Relaxed structures: R3m NiS(11-20) on Fm-3m Ir(111)

3 cells of NiS(11-20) on 8 of Ir(111), with [1-10-4] along [2-31]; the film is strained by +4.7% and −5.0% in the plane and +0.1% along its normal. The learned potential PET-MAD placed the film on the substrate, for up to three pairs of terminations. DFT then relaxed up to 6 Å on each side of the interface, with the rest of the substrate held and the rest of the film rigid, and the same atoms of each slab alone.

The interface (48 Ir, 27 Ni and 27 S atoms), relaxed in r2SCAN+rVV10:
102
Lattice="-1.355 7.0409 0 -6.7751 -2.347 0 0 0 40.32" pbc="T T F"
Ir -5.416 -1.566 7.302
Ir -6.771 0.781 7.302
Ir -4.061 0.781 7.302
Ir -1.351 0.781 7.302
Ir -5.416 3.128 7.302
Ir -2.706 3.128 7.302
Ir -4.061 5.475 7.302
Ir -1.351 5.475 7.302
Ir -6.772 -0.784 9.466
Ir -4.062 -0.784 9.466
Ir -5.417 1.563 9.466
Ir -2.707 1.563 9.466
Ir -6.772 3.91 9.466
Ir -4.062 3.91 9.466
Ir -1.352 3.91 9.466
Ir -2.707 6.257 9.466
Ir -5.42 0 11.667
Ir -2.71 0 11.667
Ir 0 0 11.667
Ir -6.775 2.347 11.667
Ir -4.065 2.347 11.667
Ir -1.355 2.347 11.667
Ir -5.42 4.694 11.667
Ir -2.71 4.694 11.667
Ir -5.43 -1.569 13.871
Ir -6.777 0.785 13.882
Ir -4.06 0.78 13.878
Ir -1.347 0.779 13.878
Ir -5.424 3.123 13.874
Ir -2.703 3.127 13.88
Ir -4.059 5.472 13.884
Ir -1.348 5.47 13.892
Ir -4.076 -0.788 16.04
Ir -6.762 -0.791 16.072
Ir -5.401 1.565 16.058
Ir -2.681 1.558 16.106
Ir -6.77 3.87 16.146
Ir -4.075 3.92 16.073
Ir -1.353 3.899 16.076
Ir -2.71 6.264 16.086
Ir -5.407 0.009 18.238
Ir -4.029 2.374 18.212
Ir -2.707 0.037 18.288
Ir -1.33 2.317 18.338
Ir -5.434 4.708 18.279
Ir -2.714 4.666 18.268
Ir -1.356 7.015 18.27
Ir -6.692 2.4 18.506
S -4.041 -0.795 20.021
S -6.98 0.847 20.202
Ni -4.828 2.105 20.497
S -2.633 5.109 20.457
Ni -1.663 0.295 20.579
Ni -7.439 3.708 20.638
S -2.879 2.025 21.543
Ni -5.644 -0.053 21.82
Ni -1.575 3.835 21.847
S -5.525 3.649 21.887
Ni -4.254 5.438 21.905
S -6.848 -1.82 22.049
Ni -2.105 0.507 23.039
Ni -4.646 1.857 22.991
Ni -7.386 3.41 23.132
S -4.026 -0.417 23.374
S -6.688 1.167 23.415
S -2.618 4.942 23.455
S -1.973 1.528 24.983
S -4.669 3.045 24.993
S -7.383 4.619 25.023
Ni -6.73 -0.055 25.344
Ni -2.665 3.857 25.344
Ni -5.375 5.421 25.344
S -4.852 0.107 26.584
Ni -0.869 0.333 26.582
Ni -3.579 1.897 26.582
Ni -6.289 3.462 26.582
S -0.787 4.018 26.584
S -3.497 5.583 26.584
Ni -6.728 -0.054 27.824
Ni -2.663 3.858 27.824
Ni -5.373 5.423 27.824
S -1.956 1.502 28.168
S -4.666 3.067 28.168
S -7.377 4.631 28.168
S -4.014 -0.453 29.761
S -6.724 1.111 29.761
S -2.659 5.023 29.761
Ni -1.985 0.299 30.035
Ni -4.695 1.863 30.035
Ni -7.405 3.428 30.035
Ni -5.654 -0.039 31.33
Ni -1.589 3.873 31.33
Ni -4.299 5.437 31.33
S -6.808 -1.879 31.408
S -2.743 2.033 31.408
S -5.453 3.597 31.408
Ni -1.947 0.254 32.465
Ni -4.657 1.818 32.465
Ni -7.367 3.383 32.465
S -4.045 -0.273 33.009
S -6.755 1.291 33.009
S -2.689 5.203 33.009

The strained slab of R3m NiS(11-20) alone (27 Ni and 27 S atoms), relaxed in r2SCAN+rVV10:
54
Lattice="-1.355 7.0409 0 -6.7751 -2.347 0 0 0 25.92" pbc="T T F"
S -4.013 -0.331 6.55
S -6.723 1.234 6.55
S -2.658 5.145 6.55
Ni -1.913 0.221 7.049
Ni -4.623 1.786 7.049
Ni -7.333 3.351 7.049
S -6.764 -1.905 8.109
S -2.698 2.006 8.109
S -5.409 3.571 8.109
Ni -5.601 -0.062 8.222
Ni -1.536 3.85 8.222
Ni -4.246 5.415 8.222
Ni -1.913 0.254 9.491
Ni -4.623 1.818 9.491
Ni -7.333 3.383 9.491
S -3.953 -0.469 9.782
S -6.663 1.095 9.782
S -2.598 5.007 9.782
S -1.937 1.491 11.373
S -4.647 3.056 11.373
S -7.357 4.62 11.373
Ni -6.706 -0.059 11.719
Ni -2.641 3.852 11.719
Ni -5.351 5.417 11.719
S -4.828 0.102 12.958
Ni -0.845 0.328 12.957
S -7.538 1.667 12.958
Ni -3.555 1.893 12.957
Ni -6.266 3.457 12.957
S -3.473 5.578 12.958
Ni -6.705 -0.058 14.198
Ni -2.64 3.853 14.198
Ni -5.35 5.418 14.198
S -1.933 1.497 14.542
S -4.643 3.062 14.542
S -7.353 4.627 14.542
S -3.99 -0.458 16.136
S -6.7 1.107 16.136
S -2.635 5.018 16.136
Ni -1.961 0.294 16.409
Ni -4.671 1.859 16.409
Ni -7.381 3.423 16.409
Ni -5.63 -0.043 17.705
Ni -1.565 3.868 17.705
Ni -4.275 5.433 17.705
S -6.785 -1.884 17.782
S -2.72 2.028 17.782
S -5.43 3.593 17.782
Ni -1.923 0.249 18.839
Ni -4.633 1.814 18.839
Ni -7.343 3.378 18.839
S -4.021 -0.278 19.383
S -6.731 1.287 19.383
S -2.666 5.198 19.383

The interface (48 Ir, 27 Ni and 27 S atoms), relaxed in r2SCAN+rVV10:
102
Lattice="-1.355 7.0409 0 -6.7751 -2.347 0 0 0 40.32" pbc="T T F"
Ir -5.416 -1.566 7.309
Ir -6.771 0.781 7.309
Ir -4.061 0.781 7.309
Ir -1.351 0.781 7.309
Ir -5.416 3.128 7.309
Ir -2.706 3.128 7.309
Ir -4.061 5.475 7.309
Ir -1.351 5.475 7.309
Ir -6.772 -0.784 9.473
Ir -4.062 -0.784 9.473
Ir -5.417 1.563 9.473
Ir -2.707 1.563 9.473
Ir -6.772 3.91 9.473
Ir -4.062 3.91 9.473
Ir -1.352 3.91 9.473
Ir -2.707 6.257 9.473
Ir -5.42 0 11.675
Ir -2.71 0 11.675
Ir 0 0 11.675
Ir -6.775 2.347 11.675
Ir -4.065 2.347 11.675
Ir -1.355 2.347 11.675
Ir -5.42 4.694 11.675
Ir -2.71 4.694 11.675
Ir -5.42 -1.567 13.878
Ir -6.779 0.792 13.9
Ir -4.061 0.784 13.882
Ir -1.352 0.787 13.902
Ir -5.406 3.125 13.887
Ir -2.711 3.132 13.893
Ir -4.064 5.486 13.879
Ir -1.355 5.467 13.886
Ir -6.759 -0.786 16.058
Ir -4.053 -0.771 16.081
Ir -5.403 1.565 16.091
Ir -2.706 1.57 16.084
Ir -6.787 3.898 16.061
Ir -4.071 3.926 16.087
Ir -1.359 3.916 16.126
Ir -2.736 6.256 16.095
Ir -8.104 4.686 18.207
Ir -5.454 4.691 18.186
Ir -5.447 -0.013 18.262
Ir -6.766 2.331 18.336
Ir -1.319 2.345 18.283
Ir -4.064 2.377 18.283
Ir -2.738 -0.038 18.502
Ir -2.703 4.678 18.46
S -3.812 1.117 20.236
S -2.472 6.431 20.184
Ni -6.692 -1.034 20.302
Ni -2.554 2.898 20.41
Ni -5.056 4.252 20.543
S -6.475 2.598 20.553
Ni -3.023 -0.576 21.441
Ni -5.633 0.786 21.466
Ni -1.653 4.842 21.543
S -4.977 -1.492 21.718
S -0.905 2.416 21.834
S -3.547 3.935 22.021
S -2.961 0.504 23.418
S -1.609 6.015 23.432
S -5.666 1.996 23.456
Ni -0.94 1.257 23.789
Ni -3.644 2.772 23.848
Ni -6.363 4.416 23.771
S -5.834 -0.923 25.012
Ni -4.588 0.852 25.045
Ni -7.302 2.444 25.009
S -1.764 2.995 25.04
S -4.494 4.565 25.019
Ni -3.237 6.348 25.017
Ni -0.948 1.255 26.264
Ni -3.658 2.819 26.264
Ni -6.368 4.384 26.264
S -2.951 0.463 26.607
S -5.662 2.028 26.607
S -1.596 5.94 26.607
S -4.986 -1.492 28.18
S -0.921 2.42 28.18
S -3.631 3.984 28.18
Ni -2.952 -0.743 28.528
Ni -5.662 0.822 28.528
Ni -1.597 4.733 28.528
Ni -6.635 -1.089 29.75
S -3.754 0.981 29.724
S -6.464 2.546 29.724
Ni -2.57 2.823 29.75
Ni -5.28 4.387 29.75
S -2.399 6.457 29.724
Ni -2.889 -0.712 31.026
Ni -5.6 0.853 31.026
Ni -1.534 4.764 31.026
S -5.059 -1.409 31.415
S -0.994 2.503 31.415
S -3.704 4.067 31.415
Ni -0.321 0.554 32.336
Ni -3.031 2.119 32.336
Ni -5.741 3.683 32.336
S -2.333 0.199 32.975
S -5.043 1.763 32.975
S -7.753 3.328 32.975

The strained slab of R3m NiS(11-20) alone (27 Ni and 27 S atoms), relaxed in r2SCAN+rVV10:
54
Lattice="-1.355 7.0409 0 -6.7751 -2.347 0 0 0 26.88" pbc="T T F"
S -7.066 3.076 6.879
S -1.721 -0.279 7.166
S -4.519 1.316 7.174
Ni -6.404 -2.02 7.701
Ni -5.042 3.453 7.704
Ni -2.388 1.812 7.829
Ni -6.374 1.638 8.406
Ni -1.88 5.303 8.406
Ni -3.487 -0.131 8.48
S -0.46 2.045 8.71
S -3.141 3.596 8.714
S -5.887 5.132 8.765
S -5.773 2.172 10.44
S -1.687 6.066 10.444
S -3.064 0.566 10.456
Ni -0.918 1.238 10.766
Ni -3.609 2.791 10.767
Ni -6.328 4.36 10.801
S -5.81 -0.91 11.974
Ni -1.921 -0.656 12
Ni -4.639 0.911 11.998
Ni -7.341 2.473 12.017
S -1.745 2.999 11.981
S -4.451 4.564 11.982
Ni -0.951 1.292 13.247
Ni -3.661 2.857 13.247
Ni -6.371 4.421 13.247
S -2.954 0.5 13.59
S -5.664 2.065 13.59
S -1.599 5.977 13.59
S -4.989 -1.455 15.162
S -0.923 2.457 15.162
S -3.634 4.021 15.162
Ni -2.955 -0.706 15.511
Ni -5.665 0.859 15.511
Ni -1.6 4.77 15.511
Ni -6.638 -1.052 16.733
S -3.757 1.018 16.707
S -6.467 2.583 16.707
Ni -2.573 2.86 16.733
Ni -5.283 4.424 16.733
S -2.402 6.494 16.707
Ni -2.892 -0.675 18.009
Ni -5.602 0.89 18.009
Ni -1.537 4.802 18.009
S -5.062 -1.372 18.398
S -0.997 2.54 18.398
S -3.707 4.104 18.398
Ni -0.324 0.591 19.319
Ni -3.034 2.156 19.319
Ni -5.744 3.721 19.319
S -2.336 0.236 19.958
S -5.046 1.8 19.958
S -7.756 3.365 19.958

The interface (48 Ir, 27 Ni and 27 S atoms), relaxed in r2SCAN+rVV10:
102
Lattice="-1.355 7.0409 0 -6.7751 -2.347 0 0 0 40.32" pbc="T T F"
Ir -5.416 -1.566 7.182
Ir -6.771 0.781 7.182
Ir -4.061 0.781 7.182
Ir -1.351 0.781 7.182
Ir -5.416 3.128 7.182
Ir -2.706 3.128 7.182
Ir -4.061 5.475 7.182
Ir -1.351 5.475 7.182
Ir -6.772 -0.784 9.347
Ir -4.062 -0.784 9.347
Ir -5.417 1.563 9.347
Ir -2.707 1.563 9.347
Ir -6.772 3.91 9.347
Ir -4.062 3.91 9.347
Ir -1.352 3.91 9.347
Ir -2.707 6.257 9.347
Ir -5.42 0 11.548
Ir -2.71 0 11.548
Ir 0 0 11.548
Ir -6.775 2.347 11.548
Ir -4.065 2.347 11.548
Ir -1.355 2.347 11.548
Ir -5.42 4.694 11.548
Ir -2.71 4.694 11.548
Ir -5.43 -1.562 13.754
Ir -6.776 0.775 13.768
Ir -4.071 0.773 13.761
Ir -1.361 0.773 13.758
Ir -5.424 3.125 13.752
Ir -2.703 3.119 13.771
Ir -4.056 5.455 13.754
Ir -1.34 5.47 13.765
Ir -5.419 1.566 15.938
Ir -2.725 6.257 15.941
Ir -6.766 -0.775 15.972
Ir -4.087 -0.792 15.966
Ir -2.705 1.562 15.96
Ir -6.778 3.903 15.957
Ir -4.051 3.918 15.98
Ir -1.36 3.91 15.978
Ir -2.726 -0.025 18.091
Ir -4.013 2.372 18.084
Ir -5.437 4.639 18.145
Ir -1.376 7.024 18.092
Ir -1.367 2.312 18.229
Ir -6.752 2.358 18.209
Ir -2.731 4.684 18.267
Ir -5.358 -0.099 18.386
S -6.777 0.763 19.934
S -3.775 0.215 20.206
Ni -1.59 0.541 20.236
Ni -7.047 3.878 20.171
Ni -5.045 2.159 20.309
S -2.271 5.42 20.393
S -5.803 -1.925 21.932
S -4.554 3.509 21.89
S -1.81 1.836 21.993
Ni -6.505 0.29 22.238
Ni -2.423 4.187 22.223
Ni -3.75 -1.249 22.257
S -7.294 2.044 23.437
S -4.598 0.492 23.459
Ni -3.397 2.3 23.512
Ni -6.087 3.874 23.531
S -3.237 5.943 23.516
Ni -0.664 0.72 23.559
Ni -3.78 -1.233 24.744
Ni -6.478 0.333 24.733
Ni -2.403 4.198 24.72
S -1.728 1.924 25.098
S -4.436 3.471 25.089
S -7.152 5.029 25.098
S -3.756 -0.056 26.666
S -6.466 1.508 26.666
S -2.401 5.42 26.666
Ni -1.753 0.733 27.011
Ni -4.463 2.298 27.011
Ni -7.173 3.863 27.011
Ni -5.377 0.339 28.249
Ni -1.312 4.25 28.249
Ni -4.022 5.815 28.249
S -6.65 -1.452 28.251
S -2.585 2.459 28.251
S -5.295 4.024 28.251
Ni -1.752 0.733 29.479
Ni -4.462 2.298 29.479
Ni -7.172 3.863 29.479
S -3.766 -0.072 29.84
S -6.476 1.492 29.84
S -2.411 5.404 29.84
S -5.744 -1.987 31.391
S -1.679 1.924 31.391
S -4.389 3.489 31.391
Ni -6.448 0.265 31.941
Ni -2.383 4.176 31.941
Ni -5.093 5.741 31.941
Ni -0.775 0.394 32.526
Ni -3.485 1.959 32.526
Ni -6.195 3.523 32.526
S -4.63 0.305 33.145
S -7.34 1.87 33.145
S -3.275 5.782 33.145

The strained slab of R3m NiS(11-20) alone (27 Ni and 27 S atoms), relaxed in r2SCAN+rVV10:
54
Lattice="-1.355 7.0409 0 -6.7751 -2.347 0 0 0 25.92" pbc="T T F"
S -3.233 -0.413 6.511
S -5.944 1.152 6.511
S -1.879 5.063 6.511
Ni -1.244 -0.093 7.283
Ni -3.954 1.472 7.283
Ni -6.665 3.036 7.283
S -5.934 -1.97 8.12
S -1.869 1.942 8.12
S -4.579 3.507 8.12
Ni -3.729 -1.281 8.498
Ni -6.439 0.284 8.498
Ni -2.374 4.195 8.498
S -4.574 0.44 9.735
S -7.284 2.004 9.735
S -3.219 5.916 9.735
Ni -0.682 0.695 9.796
Ni -3.392 2.26 9.796
Ni -6.102 3.824 9.796
Ni -3.778 -1.27 10.978
Ni -6.488 0.294 10.978
Ni -2.423 4.206 10.978
S -1.733 1.862 11.338
S -4.443 3.426 11.338
S -7.153 4.991 11.338
S -3.769 -0.111 12.905
S -6.479 1.454 12.905
S -2.414 5.365 12.905
Ni -1.765 0.679 13.251
Ni -4.476 2.243 13.251
Ni -7.186 3.808 13.251
S -6.663 -1.507 14.49
Ni -5.39 0.284 14.489
S -2.598 2.405 14.49
S -5.308 3.969 14.49
Ni -1.325 4.196 14.489
Ni -4.035 5.76 14.489
Ni -1.765 0.679 15.718
Ni -4.475 2.243 15.718
Ni -7.185 3.808 15.718
S -3.779 -0.127 16.079
S -6.489 1.438 16.079
S -2.424 5.349 16.079
S -1.692 1.87 17.63
S -4.402 3.434 17.63
S -7.112 4.999 17.63
Ni -6.461 0.21 18.181
Ni -2.396 4.122 18.181
Ni -5.106 5.686 18.181
Ni -0.787 0.339 18.766
Ni -3.497 1.904 18.766
Ni -6.207 3.469 18.766
S -4.643 0.251 19.384
S -7.353 1.815 19.384
S -3.288 5.727 19.384
